Relaxed surfaces of I2Pd33Mn10Rh (Amm2)

Miller indices refer to the conventional cell with roughly a = 3.9 Å, b = 3.9 Å, c = 94.5 Å. A slab's termination, or an adsorbate's site, needn't be the most stable one. Unless it was free, the lattice is the bulk crystal's, which may come from another functional.

A (001) slab (2 I, 10 Mn, 33 Pd and 1 Rh atoms, net moment 0.7 μB), relaxed in r2SCAN with the first 36 atoms held:
46
Lattice="3.9074 0 0 0 3.9363 0 0 0 58.7915" pbc="T T F"
Pd 1.954 0 12.986
Pd 0 1.968 12.979
Mn 0 0 14.934
Pd 1.954 1.968 14.917
Pd 1.954 0 16.857
Pd 0 1.968 16.857
Mn 0 0 18.786
Pd 1.954 1.968 18.798
Pd 1.954 0 20.733
Pd 0 1.968 20.738
Pd 0 0 22.673
Mn 1.954 1.968 22.683
Pd 1.954 0 24.613
Pd 0 1.968 24.613
Mn 1.954 1.968 26.542
Pd 0 0 26.552
Pd 1.954 0 28.492
Pd 0 1.968 28.486
Mn 0 0 30.439
Pd 1.954 1.968 30.426
Pd 1.954 0 32.366
Pd 0 1.968 32.366
Mn 0 0 34.294
Pd 1.954 1.968 34.306
Pd 1.954 0 36.24
Pd 0 1.968 36.245
Pd 0 0 38.181
Mn 1.954 1.968 38.19
Pd 1.954 0 40.117
Pd 0 1.968 40.122
Mn 1.954 1.968 42.05
Pd 0 0 42.056
Pd 1.954 0 44.011
Pd 0 1.968 43.979
Mn 0 0 45.947
Pd 1.954 1.968 45.933
I 0 0 7.191
Pd 1.954 0 9.134
Pd 0 1.968 9.137
Mn 1.954 1.968 11.038
Pd 0 0 11.051
Pd 1.954 0 47.842
Pd 0 1.968 47.897
Pd 0 0 49.823
Rh 1.954 1.968 49.807
I 0 1.968 51.642
